Relaxed point defects in Mg3CdSe4 (P-43m)

Each is one defect in a periodic cell, named by the atoms that it adds and removes. Nearby atoms may have rearranged, and its site needn't be the most stable one. Unless it was free, the lattice is the bulk crystal's, which may come from another functional.

Cu in place of one Mg atom (Cd6CuMg17Se24, charge -1), relaxed in r2SCAN+rVV10:
48
Lattice="-5.9701 -5.9701 5.9701 -5.9701 5.9701 5.9701 -5.9701 0 -11.9401" pbc="T T T"
Mg -8.905 0.041 -8.924
Se -7.43 1.609 -7.569
Se -10.399 -1.513 -7.507
Cd -6.027 0.043 -6.023
Mg -8.906 2.967 -6.003
Cd -11.88 -5.931 -5.921
Mg -9.001 -3.006 -5.933
Cd -11.961 -0.047 -5.922
Se -7.499 -1.52 -4.45
Se -10.403 1.539 -4.456
Se -10.477 -4.367 -4.37
Se -13.399 -1.587 -4.377
Cu -11.936 -2.969 -2.99
Mg -5.984 -2.987 -2.997
Mg -14.869 -0.037 -2.995
Mg -9.005 -0.037 -2.975
Mg -2.985 0.009 -2.985
Mg -11.939 2.982 -2.984
Mg -5.978 2.986 -2.991
Se -10.473 -1.59 -1.596
Se -7.5 -4.444 -1.524
Se -16.375 -1.521 -1.522
Se -4.442 -1.535 -1.531
Se -13.473 1.537 -1.511
Se -7.51 1.516 -1.534
Se -10.414 4.447 -1.522
Cd -11.909 -0.051 -0.052
Mg -9.007 -2.966 -0.041
Cd -5.971 0.001 0.003
Mg -8.962 2.981 -0.003
Se -10.421 -4.448 1.524
Se -13.474 -1.509 1.537
Se -7.506 -1.544 1.518
Se -1.524 -1.521 1.524
Se -10.417 1.516 1.526
Se -4.437 1.527 1.526
Se -7.495 4.437 1.53
Mg -5.959 -2.986 2.993
Mg -14.972 0.038 2.958
Mg -8.953 -0.005 2.987
Mg -5.955 2.985 2.997
Se -7.487 -4.45 4.447
Se -7.49 1.519 4.446
Se -10.398 -1.546 4.453
Mg -8.897 -2.967 6.014
Cd -11.932 0 5.965
Mg -8.946 2.983 5.976
Se -10.397 1.515 7.506

Cu in place of one Mg atom (Cd6CuMg17Se24, charge +3), relaxed in r2SCAN+rVV10:
48
Lattice="-5.9701 -5.9701 5.9701 -5.9701 5.9701 5.9701 -5.9701 0 -11.9401" pbc="T T T"
Se -7.645 1.444 -7.317
Mg -8.71 -2.888 -6.094
Cd -5.919 0.005 -5.87
Mg -9.055 3.013 -5.887
Se -10.305 -4.422 -4.643
Se -7.4 -1.579 -4.407
Se -10.461 1.473 -4.395
Se -11.17 -2.289 -4.02
Mg -8.876 -0.034 -3.069
Mg -3.016 0.008 -3.026
Mg -11.93 3.031 -3.015
Mg -6.076 3.046 -3.01
Cu -12.112 -3.017 -2.097
Se -13.424 1.475 -1.64
Se -7.533 1.521 -1.57
Se -7.484 -4.381 -1.549
Se -10.451 -1.508 -1.496
Se -4.413 -1.486 -1.506
Se -10.475 4.479 -1.531
Mg -9.002 2.971 -0.073
Mg -8.92 -3.078 0.047
Cd -6.012 0.005 -0.041
Cd -0.208 -0.029 -0.033
Cd -12.095 0.058 0.109
Se -7.562 -1.481 1.465
Se -10.413 1.493 1.467
Se -7.6 4.445 1.475
Se -10.451 -4.369 1.576
Se -13.616 -1.462 1.551
Se -1.568 -1.529 1.561
Se -4.517 1.543 1.589
Mg -6.044 -2.911 2.887
Mg -9.002 -0.024 2.948
Mg -3.003 0.017 2.949
Mg -6.109 3.034 2.939
Mg -11.831 2.973 3.008
Mg -14.93 0.034 3.132
Se -7.506 -4.392 4.391
Se -4.429 -1.59 4.404
Se -10.504 -1.473 4.416
Se -7.597 1.538 4.421
Se -4.555 4.415 4.488
Mg -9.364 -3.301 5.648
Cd -5.69 0.318 5.589
Cd -12.047 -0.014 5.969
Mg -8.987 3.013 5.992
Se -10.505 1.552 7.439
Mg -9.387 0.303 9.257

Cu in place of one Mg atom (Cd6CuMg17Se24, atomic moments summing to 0.8 μB), relaxed in r2SCAN+rVV10:
48
Lattice="-5.9701 -5.9701 5.9701 -5.9701 5.9701 5.9701 -5.9701 0 -11.9401" pbc="T T T"
Se -7.474 -1.493 -10.405
Mg -8.902 0.09 -8.969
Se -10.35 -1.495 -7.537
Se -7.448 1.692 -7.536
Se -10.438 4.455 -7.461
Mg -8.914 -2.975 -6.012
Cd -5.966 0.081 -6.021
Cd -11.92 -5.89 -5.935
Cd -11.936 -0.091 -5.947
Mg -8.976 3 -5.937
Se -7.455 -1.51 -4.492
Se -10.443 -4.284 -4.416
Se -13.415 -1.678 -4.41
Se -10.42 1.485 -4.439
Cu -11.926 -2.977 -2.99
Mg -14.88 -0.087 -2.977
Mg -8.984 -0.088 -3.001
Mg -2.978 -0.011 -2.988
Mg -11.931 2.981 -2.991
Mg -6.012 2.978 -2.979
Se -10.446 -1.677 -1.563
Se -7.463 -4.426 -1.525
Se -4.423 -1.548 -1.526
Se -13.44 1.485 -1.541
Se -7.539 1.481 -1.547
Se -10.415 4.475 -1.547
Mg -8.933 -3.01 0.023
Cd -11.921 -0.087 -0.031
Cd -5.968 -0.009 -0.014
Mg -8.965 2.983 -0.026
Se -7.475 -1.539 1.533
Se -10.405 1.489 1.49
Se -4.463 1.542 1.519
Se -7.501 4.424 1.521
Se -10.416 -4.435 1.552
Se -13.508 -1.494 1.558
Mg -5.915 -2.99 2.974
Mg -8.949 -0.014 2.984
Mg -14.958 0.09 2.987
Mg -11.914 2.981 2.95
Mg -5.984 2.977 3.014
Se -7.48 -4.434 4.413
Se -10.421 -1.542 4.433
Se -7.49 1.485 4.478
Mg -8.961 -3.009 5.944
Cd -11.927 -0.009 5.977
Mg -8.931 2.982 5.992
Se -10.359 1.481 7.512

Cu in place of one Mg atom (Cd6CuMg17Se24, charge +2, atomic moments summing to 0.7 μB), loosely relaxed in r2SCAN+rVV10:
48
Lattice="-5.9701 -5.9701 5.9701 -5.9701 5.9701 5.9701 -5.9701 0 -11.9401" pbc="T T T"
Se -7.587 1.508 -7.398
Mg -8.852 -2.851 -6.077
Cd -11.628 -0.031 -6.076
Cd -6.003 0 -5.851
Mg -8.976 3.022 -5.853
Se -10.632 -4.274 -4.763
Se -12.356 -2.625 -4.451
Se -7.556 -1.525 -4.368
Se -10.44 1.519 -4.376
Mg -3.082 -0.007 -3.068
Mg -11.979 3.026 -2.997
Mg -6.002 -2.975 -2.926
Mg -8.948 0.043 -2.932
Cu -12.085 -2.862 -2.11
Se -7.552 -4.421 -1.485
Se -4.438 -1.52 -1.525
Se -13.421 1.515 -1.502
Se -7.521 1.589 -1.512
Se -10.515 4.479 -1.495
Se -10.419 -1.463 -1.432
Cd -5.963 0.043 -0.045
Mg -9.012 3.002 0.003
Mg -8.965 -2.984 0.081
Cd -11.94 0.025 0.15
Se -7.517 -1.438 1.491
Se -4.417 1.569 1.487
Se -7.542 4.416 1.538
Se -10.514 -4.353 1.574
Se -13.62 -1.374 1.626
Se -10.412 1.572 1.606
Mg -5.969 -2.937 2.81
Mg -2.921 0.066 2.851
Mg -6.027 2.917 2.942
Mg -8.948 0.018 3.022
Mg -11.995 -2.862 3.052
Mg -15.1 0.129 3.111
Se -7.443 -4.482 4.221
Se -4.341 -1.559 4.248
Se -4.381 4.331 4.354
Se -10.314 -1.549 4.521
Se -7.415 1.422 4.528
Cd -6.066 5.817 5.713
Mg -8.867 -3.202 5.848
Cd -12.005 -0.088 5.932
Mg -8.92 2.978 5.91
Se -10.43 1.517 7.372
Se -7.477 4.452 7.425
Mg -9.307 0.357 9.252

Cu in place of one Mg atom (Cd12CuMg35Se48, charge +1, atomic moments summing to 1.4 μB), loosely relaxed in r2SCAN+rVV10:
96
Lattice="5.9701 11.9401 5.9701 5.9701 5.9701 -11.9401 -5.9701 11.9401 -5.9701" pbc="T T T"
Se 1.47 19.534 -16.269
Mg 2.984 11.935 -14.918
Mg -0.002 14.923 -14.921
Mg 2.997 17.928 -14.893
Se 1.53 16.386 -13.47
Se 4.418 25.392 -13.465
Se 4.454 13.437 -13.438
Cd 0.03 17.963 -11.978
Cd 5.936 6.026 -11.899
Cd 5.99 11.912 -11.904
Cd -0.016 11.95 -11.935
Mg 2.992 14.925 -11.933
Mg 3.011 20.874 -11.945
Se -1.519 16.426 -10.452
Se 1.531 13.466 -10.406
Se 7.495 13.46 -10.391
Se 4.444 16.392 -10.415
Se 1.531 19.456 -10.411
Se 4.437 22.357 -10.422
Se 7.502 25.412 -10.399
Se 4.477 10.314 -10.33
Cu 5.966 8.98 -8.976
Mg 0 14.949 -8.964
Mg 5.971 14.943 -8.954
Mg 2.992 17.918 -8.956
Mg 5.967 20.905 -8.953
Mg 2.982 23.871 -8.956
Mg 2.974 11.934 -8.942
Mg -3 11.958 -8.946
Mg 8.951 17.923 -8.95
Mg 0.003 20.899 -8.94
Se 4.517 7.607 -7.603
Se 7.45 10.289 -7.577
Se 1.505 10.422 -7.501
Se -1.547 13.494 -7.487
Se 4.449 13.462 -7.513
Se 1.533 16.392 -7.499
Se 7.499 16.396 -7.493
Se 4.429 19.46 -7.5
Se 10.408 19.469 -7.491
Se 1.525 22.358 -7.491
Se 7.493 22.361 -7.485
Se 4.43 25.414 -7.507
Mg 2.985 2.998 -5.982
Mg -2.996 8.969 -5.955
Mg 2.983 8.994 -5.989
Cd 5.951 11.904 -6.01
Cd -0.008 11.966 -5.961
Mg 2.991 14.93 -5.975
Mg 8.947 14.929 -5.974
Cd 0.022 17.935 -5.966
Cd 5.951 17.921 -5.981
Mg 2.977 20.906 -5.959
Mg 8.926 20.89 -5.962
Mg -2.982 14.962 -5.948
Se 1.541 7.502 -4.471
Se 7.494 13.433 -4.477
Se -1.536 10.428 -4.43
Se 4.451 10.405 -4.445
Se 1.546 13.471 -4.444
Se -1.503 16.387 -4.438
Se 4.443 16.385 -4.443
Se 10.408 16.39 -4.434
Se 1.525 19.463 -4.414
Se 7.469 19.455 -4.437
Se 4.422 22.372 -4.431
Mg 0 2.996 -2.997
Mg 2.992 5.987 -2.99
Mg 0.004 8.949 -2.979
Mg 2.99 11.943 -2.98
Mg 0.028 14.931 -2.985
Mg 5.979 14.922 -3.004
Mg -2.984 17.885 -3.001
Mg 2.985 17.914 -2.985
Mg 8.949 17.943 -3.016
Mg -0.018 20.912 -2.958
Mg 5.939 20.909 -2.98
Se 1.528 4.444 -1.524
Se 4.439 7.503 -1.521
Se 1.534 10.406 -1.527
Se -1.499 13.475 -1.53
Se 4.45 13.479 -1.536
Se 1.537 16.39 -1.525
Se 7.512 16.406 -1.548
Se 4.42 19.455 -1.524
Se 1.506 22.398 -1.481
Mg 2.986 8.958 0.011
Cd 0.021 11.944 0.01
Cd 5.967 11.949 0.004
Mg 2.99 14.93 -0.003
Cd 0.009 17.916 0.002
Cd 5.954 17.916 -0.015
Se 4.437 10.423 1.54
Se 1.535 13.486 1.536
Se 7.502 13.487 1.525
Se 4.44 16.39 1.526

Tl in place of one Cd atom (Cd5Mg18Se24Tl, charge +1), loosely relaxed in r2SCAN+rVV10:
48
Lattice="-5.9701 -5.9701 5.9701 -5.9701 5.9701 5.9701 -5.9701 0 -11.9401" pbc="T T T"
Se -7.499 1.532 -7.494
Mg -8.925 -2.962 -5.992
Cd -5.969 0.001 -5.955
Mg -8.931 2.968 -5.934
Se -10.413 -4.444 -4.445
Se -7.505 -1.525 -4.438
Se -10.419 1.528 -4.447
Mg -11.962 -2.96 -2.958
Mg -5.971 -2.982 -2.989
Mg -8.953 0.009 -2.982
Mg -3.016 -0.026 -3.012
Mg -11.911 2.966 -2.962
Mg -5.975 2.988 -2.983
Se -7.501 -4.434 -1.533
Se -10.405 -1.53 -1.535
Se -4.451 -1.518 -1.523
Se -13.465 1.526 -1.527
Se -7.505 1.541 -1.529
Se -10.42 4.451 -1.527
Mg -8.956 -2.986 0.001
Cd -11.914 0.002 0.002
Cd -5.995 0.003 -0.006
Mg -8.958 2.99 0
Se -10.413 -4.433 1.533
Se -13.462 -1.516 1.52
Se -7.505 -1.528 1.533
Se -1.532 -1.523 1.527
Se -10.41 1.54 1.53
Se -4.449 1.528 1.526
Se -7.494 4.455 1.522
Mg -5.951 -2.961 2.955
Mg -14.898 -0.027 3.011
Mg -8.96 0.007 2.981
Mg -3.011 0.035 3.009
Mg -6.007 2.967 2.957
Se -7.499 -4.444 4.443
Se -10.407 -1.528 4.436
Se -4.44 -1.534 4.439
Se -7.495 1.528 4.446
Mg -8.982 2.968 5.934
Mg -8.986 -2.962 5.992
Cd -11.94 0.001 5.951
Cd -5.968 0 5.966
Se -7.498 -1.531 7.495
Se -10.413 1.531 7.494
Mg -8.929 0.032 8.928
Se -10.409 -1.528 10.407
Tl -11.939 -0.001 11.936

Tl in place of one Cd atom (Cd5Mg18Se24Tl, atomic moments summing to 0.7 μB), relaxed in r2SCAN+rVV10:
48
Lattice="-5.9701 -5.9701 5.9701 -5.9701 5.9701 5.9701 -5.9701 0 -11.9401" pbc="T T T"
Se -7.481 1.51 -7.518
Mg -8.928 -2.95 -5.965
Cd -5.951 -0.005 -5.996
Mg -8.922 2.951 -5.97
Se -7.474 -1.498 -4.441
Se -10.413 1.535 -4.443
Se -10.314 -4.34 -4.339
Mg -5.975 -2.977 -2.982
Mg -11.939 -2.947 -2.957
Mg -14.896 0 -3.003
Mg -8.955 0.009 -2.989
Mg -3.019 0.007 -3.021
Mg -11.941 2.948 -2.951
Se -7.484 -4.424 -1.5
Se -10.412 -1.493 -1.51
Se -4.43 -1.533 -1.538
Se -13.476 1.508 -1.496
Se -7.501 1.542 -1.54
Se -10.401 4.429 -1.539
Mg -8.956 -2.964 0
Cd -11.941 0.002 0.036
Cd -5.968 0.001 -0.042
Mg -8.956 2.979 0.001
Se -10.43 -4.424 1.5
Se -13.482 -1.529 1.535
Se -7.499 -1.49 1.506
Se -10.413 1.542 1.54
Se -4.438 1.508 1.495
Se -7.511 4.433 1.536
Mg -5.975 2.948 2.949
Mg -11.941 -2.977 2.98
Mg -5.976 -2.947 2.955
Mg -14.895 0.007 3.02
Mg -8.958 0.009 2.988
Mg -3.016 0.001 3.001
Se -7.601 -4.339 4.339
Se -4.344 4.328 4.339
Se -10.437 -1.501 4.438
Se -7.502 1.535 4.443
Se -4.458 -1.531 4.457
Mg -8.985 -2.949 5.967
Cd -11.957 -0.005 5.991
Cd -5.968 0.015 5.966
Mg -8.99 2.952 5.971
Tl -5.968 5.967 5.964
Se -7.481 -1.527 7.478
Se -10.432 1.509 7.519
Se -7.594 4.335 7.595

Tl in place of one Cd atom (Cd11Mg36Se48Tl, charge -1), relaxed in r2SCAN+rVV10:
96
Lattice="5.9701 11.9401 5.9701 5.9701 5.9701 -11.9401 -5.9701 11.9401 -5.9701" pbc="T T T"
Se 1.54 16.375 -13.485
Cd 0.004 17.915 -11.981
Cd -0.01 11.941 -11.897
Mg 2.989 14.925 -11.95
Mg 2.997 20.916 -11.948
Tl 5.845 6.074 -11.813
Se 4.444 10.402 -10.417
Se 1.547 13.478 -10.404
Se -1.516 16.392 -10.427
Se 4.451 16.368 -10.417
Se 1.535 19.44 -10.432
Se 4.446 22.374 -10.413
Mg 0.025 8.953 -8.969
Mg 2.999 11.939 -8.963
Mg 0.005 14.93 -8.966
Mg 5.984 14.92 -8.956
Mg 3.003 17.919 -8.977
Mg 0.011 20.9 -8.971
Mg 5.984 20.911 -8.97
Mg 8.948 23.88 -8.958
Mg 6.015 9 -8.929
Mg 2.982 23.883 -8.943
Mg 5.948 26.798 -8.901
Se 4.442 7.504 -7.534
Se 1.535 10.424 -7.501
Se -1.526 13.483 -7.517
Se 4.434 13.481 -7.504
Se 1.549 16.385 -7.526
Se 7.517 16.372 -7.511
Se 4.461 19.44 -7.516
Se 1.525 22.345 -7.494
Se 7.455 22.405 -7.501
Se 7.498 10.474 -7.448
Se 4.416 25.366 -7.433
Mg 2.975 2.988 -5.964
Cd -0.015 6.026 -5.977
Mg 2.991 8.947 -5.992
Cd -0.016 11.95 -5.976
Mg 2.987 14.939 -5.97
Mg 8.902 14.855 -5.95
Mg -2.918 14.988 -5.962
Cd 0.053 17.949 -6.004
Cd 6.004 17.915 -5.984
Mg 3.012 20.903 -5.981
Mg 8.931 20.931 -6.018
Cd 5.923 11.946 -5.943
Se 4.459 16.391 -4.453
Se -1.452 16.453 -4.456
Se 1.566 19.445 -4.468
Se 1.543 7.514 -4.443
Se -1.524 10.41 -4.442
Se 4.412 10.393 -4.434
Se 7.433 13.427 -4.406
Se 1.53 13.476 -4.446
Se 7.531 19.438 -4.45
Se 4.457 22.335 -4.433
Se -4.178 13.714 -4.233
Se 10.175 16.102 -4.207
Mg 2.995 5.973 -2.999
Mg 0.002 8.955 -2.992
Mg 2.978 11.944 -2.98
Mg -2.935 11.967 -2.953
Mg 0.005 14.944 -2.986
Mg 5.966 14.935 -2.965
Mg -2.97 17.903 -2.989
Mg 3.001 17.923 -2.995
Mg 8.92 17.862 -2.957
Mg 0.03 20.888 -2.996
Mg 2.984 23.853 -2.981
Se 4.452 7.505 -1.552
Se 4.458 19.459 -1.558
Se 1.611 22.265 -1.621
Se 1.546 4.446 -1.548
Se -1.522 7.496 -1.533
Se 1.535 10.397 -1.531
Se -1.482 13.487 -1.494
Se 4.434 13.466 -1.52
Se 1.538 16.406 -1.537
Se 7.451 16.384 -1.472
Se -1.531 19.446 -1.541
Cd 0.005 5.952 -0.01
Mg 2.997 8.943 -0.006
Cd 0.007 11.926 -0.007
Cd 5.975 11.945 0.017
Mg 2.985 14.943 -0.001
Cd 0.006 17.939 -0.004
Mg 2.983 20.901 -0.027
Se 1.533 7.488 1.52
Se 4.442 10.398 1.52
Se 1.494 13.481 1.483
Se 7.505 13.471 1.539
Se 4.428 16.444 1.482
Se 1.538 19.451 1.533
Mg 2.957 11.958 2.929
Mg 5.958 14.984 2.922
Se 4.232 13.701 4.179

As in place of one Se atom (AsCd6Mg18Se23, charge +1), relaxed in r2SCAN+rVV10:
48
Lattice="-5.9701 -5.9701 5.9701 -5.9701 5.9701 5.9701 -5.9701 0 -11.9401" pbc="T T T"
Se -7.523 -1.526 -10.296
Se -7.686 1.472 -7.386
Se -10.475 4.51 -7.377
Cd -5.843 0.091 -6.078
Mg -8.934 -2.826 -5.914
Mg -9.079 2.972 -5.876
Se -7.252 -1.492 -4.536
Se -10.469 1.457 -4.37
As -10.22 -4.013 -3.995
Mg -12.463 -3.122 -3.122
Mg -8.87 -0.128 -3.146
Mg -2.972 0.037 -3.045
Mg -5.974 2.927 -3.022
Mg -11.9 2.988 -2.92
Se -10.222 -2.183 -2.196
Se -7.522 1.439 -1.605
Se -4.346 -1.47 -1.507
Se -13.526 1.586 -1.504
Se -10.335 4.431 -1.535
Mg -8.835 -3.091 -0.148
Cd -0.274 -0.061 -0.05
Mg -8.868 2.969 -0.052
Cd -5.957 0.007 -0.025
Cd -12.25 0.305 0.32
Se -7.538 -1.526 1.429
Se -10.346 -4.372 1.455
Se -10.311 1.513 1.495
Se -7.474 4.432 1.533
Se -13.516 -1.556 1.553
Se -4.484 1.539 1.556
Mg -6.025 -2.938 2.942
Mg -8.929 -0.049 2.988
Mg -3.112 -0.024 3.036
Mg -11.789 3.03 2.986
Mg -5.987 2.997 3.036
Mg -14.832 0.056 3.115
Se -7.541 -4.371 4.442
Se -10.442 -1.564 4.378
Se -4.537 -1.542 4.472
Se -13.199 1.481 4.453
Se -7.526 1.528 4.456
Mg -9.069 -2.977 5.955
Cd -11.817 -0.066 6.045
Cd -6.029 -0.006 5.996
Mg -8.949 2.985 6.005
Se -7.718 -1.428 7.46
Se -10.42 1.578 7.546
Mg -9.05 0.057 9.035

As in place of one Se atom (AsCd6Mg18Se23, charge +3), relaxed in r2SCAN+rVV10:
48
Lattice="-5.9701 -5.9701 5.9701 -5.9701 5.9701 5.9701 -5.9701 0 -11.9401" pbc="T T T"
Se -10.464 -1.608 -7.401
Se -7.699 1.424 -7.441
Cd -5.77 0.214 -6.165
Mg -9.157 2.918 -5.985
Mg -8.804 -2.704 -5.819
Se -7.184 -1.273 -4.544
Se -10.517 1.513 -4.408
As -9.771 -3.636 -3.371
Mg -8.759 0.163 -3.193
Mg -3 0.029 -3.022
Mg -12.026 2.928 -2.961
Mg -12.393 -2.862 -2.704
Se -7.775 -4.305 -2.065
Se -10.218 -1.647 -1.949
Se -7.433 1.585 -1.578
Se -4.399 -1.52 -1.547
Se -13.626 1.585 -1.454
Se -10.46 4.315 -1.511
Mg -8.851 -2.898 -0.064
Cd -5.928 0.027 -0.065
Mg -8.957 2.884 -0.022
Cd -12.203 0.256 0.192
Se -13.371 -1.735 1.344
Se -10.237 -4.371 1.398
Se -7.428 -1.509 1.465
Se -10.352 1.423 1.508
Se -4.476 1.521 1.527
Se -7.581 4.389 1.524
Se -1.63 -1.588 1.594
Mg -11.771 3.113 2.806
Mg -11.807 -3.085 2.902
Mg -5.999 -2.981 3.003
Mg -8.873 -0.057 2.987
Mg -3.146 -0.072 2.99
Mg -6.021 2.916 2.971
Mg -14.562 -0.659 3.24
Se -7.553 -4.405 4.438
Se -10.412 -1.549 4.382
Se -4.498 4.449 4.407
Se -7.518 1.504 4.457
Cd -6.391 5.624 5.687
Mg -8.996 2.936 5.946
Mg -9.002 -3.004 6.002
Cd -6.007 -0.02 5.972
Cd -11.704 -0.336 6.237
Se -7.587 -1.491 7.511
Se -10.491 1.549 7.474
Mg -9.04 0.059 8.958

As in place of one Se atom (AsCd6Mg18Se23, charge +2, atomic moments summing to 0.5 μB), relaxed in r2SCAN+rVV10:
48
Lattice="-5.9701 -5.9701 5.9701 -5.9701 5.9701 5.9701 -5.9701 0 -11.9401" pbc="T T T"
Se -7.539 -1.557 -10.32
Se -7.677 1.429 -7.363
Cd -5.802 0.115 -6.046
Mg -8.841 -2.717 -5.945
Mg -9.109 2.954 -5.893
Se -7.202 -1.45 -4.491
Se -10.484 1.459 -4.38
As -9.977 -3.785 -3.765
Mg -8.79 0.006 -3.163
Mg -2.986 0.056 -3.074
Mg -11.961 2.934 -2.937
Mg -12.447 -2.965 -2.849
Se -10.165 -1.997 -2.089
Se -7.462 1.496 -1.595
Se -4.313 -1.488 -1.533
Se -13.59 1.556 -1.497
Se -10.422 4.358 -1.503
Mg -8.764 -3.057 -0.082
Cd -5.916 -0.007 -0.068
Mg -8.876 2.944 -0.047
Cd -12.268 0.318 0.322
Se -10.333 -4.319 1.443
Se -7.46 -1.514 1.446
Se -13.557 -1.548 1.535
Se -10.299 1.462 1.478
Se -4.467 1.516 1.523
Se -7.503 4.445 1.5
Mg -11.922 -2.985 2.942
Mg -5.984 -2.974 2.943
Mg -6.009 2.95 2.95
Mg -8.894 -0.066 2.986
Mg -3.107 -0.029 3.001
Mg -11.727 3.016 2.956
Mg -14.867 -0.106 3.208
Se -7.534 -4.383 4.417
Se -10.397 -1.562 4.389
Se -13.265 1.498 4.362
Se -7.516 1.526 4.442
Se -4.516 -1.552 4.471
Se -4.483 4.42 4.452
Cd -6.383 5.654 5.67
Mg -9.031 -3 5.97
Cd -11.86 -0.087 5.976
Cd -6.016 -0.001 5.963
Mg -8.964 2.945 5.994
Se -7.622 -1.48 7.47
Se -10.451 1.53 7.491
Mg -9.06 0.022 8.964

As in place of one Se atom (AsCd12Mg36Se47, charge -1), relaxed in r2SCAN+rVV10:
96
Lattice="5.9701 11.9401 5.9701 5.9701 5.9701 -11.9401 -5.9701 11.9401 -5.9701" pbc="T T T"
Cd 0.138 18.055 -17.771
As 1.598 19.512 -16.309
Mg 2.991 11.948 -14.917
Mg -0.003 14.957 -14.93
Mg 2.963 17.927 -14.945
Mg 2.989 23.869 -14.919
Se 4.454 13.465 -13.454
Se 4.439 25.416 -13.469
Se 1.543 16.357 -13.442
Se 4.464 19.437 -13.444
Cd 0.011 17.931 -11.977
Mg 2.989 20.902 -11.953
Mg 3.017 8.956 -11.938
Cd 5.982 11.919 -11.926
Cd 0.009 11.957 -11.932
Mg -2.977 14.937 -11.932
Mg 2.998 14.923 -11.927
Se 4.417 10.445 -10.392
Se 1.536 13.483 -10.4
Se 7.507 13.476 -10.401
Se -1.512 16.404 -10.422
Se 4.456 16.384 -10.398
Se 1.535 19.449 -10.408
Se 7.52 19.448 -10.389
Se 4.449 22.359 -10.406
Se 7.507 25.419 -10.401
Mg 3.018 5.971 -8.959
Mg 5.991 8.943 -8.972
Mg 0.008 14.946 -8.961
Mg 2.996 17.923 -8.956
Mg 2.997 23.892 -8.951
Mg 0.005 8.968 -8.945
Mg -2.992 11.941 -8.921
Mg 2.976 11.954 -8.938
Mg 5.978 14.928 -8.942
Mg 8.978 17.921 -8.931
Mg 5.982 20.908 -8.948
Se 4.412 7.525 -7.475
Se 1.516 10.434 -7.48
Se 7.492 10.445 -7.466
Se -1.509 13.496 -7.526
Se 4.434 13.49 -7.484
Se 1.54 16.401 -7.499
Se 7.501 16.387 -7.49
Se 10.417 19.43 -7.491
Se 4.448 19.454 -7.492
Se 1.536 22.367 -7.491
Se 7.505 22.362 -7.486
Se 4.448 25.42 -7.494
Cd 0.006 5.987 -5.96
Mg -2.993 8.987 -5.97
Mg 2.976 8.976 -5.958
Cd -0.04 11.962 -5.958
Cd 5.978 11.969 -5.951
Mg 2.98 14.942 -5.957
Mg 8.973 14.942 -5.955
Cd 0.017 17.938 -5.961
Cd 5.988 17.93 -5.957
Mg 2.998 20.916 -5.959
Mg -3.008 14.913 -5.948
Se 10.418 16.39 -4.457
Se 1.536 7.513 -4.431
Se -1.504 10.388 -4.426
Se 4.439 10.432 -4.428
Se 1.529 13.479 -4.433
Se 7.506 13.493 -4.418
Se -1.499 16.416 -4.447
Se 4.448 16.397 -4.433
Se 1.549 19.462 -4.433
Se 7.511 19.455 -4.427
Se 4.45 22.37 -4.432
Mg -0.003 2.987 -2.952
Mg 2.999 5.984 -2.992
Mg 0.009 8.953 -2.969
Mg 5.981 8.972 -2.988
Mg 2.981 11.953 -2.973
Mg -0.017 14.932 -2.981
Mg 5.978 14.946 -2.97
Mg 2.987 17.922 -2.972
Mg 0.012 20.912 -2.966
Se 1.544 4.475 -1.552
Se 4.454 7.519 -1.535
Se 1.54 10.414 -1.513
Se 4.445 13.484 -1.52
Se 1.531 16.388 -1.521
Se 7.506 16.4 -1.517
Se 4.443 19.45 -1.521
Se 1.511 22.36 -1.521
Mg 2.995 8.958 0.01
Cd 0.016 11.959 0.018
Cd 5.981 11.96 0.019
Mg 2.989 14.939 0.013
Cd 0.005 17.93 0.007
Se 4.448 10.417 1.532
Se 7.51 13.486 1.542
Se 4.451 16.392 1.535
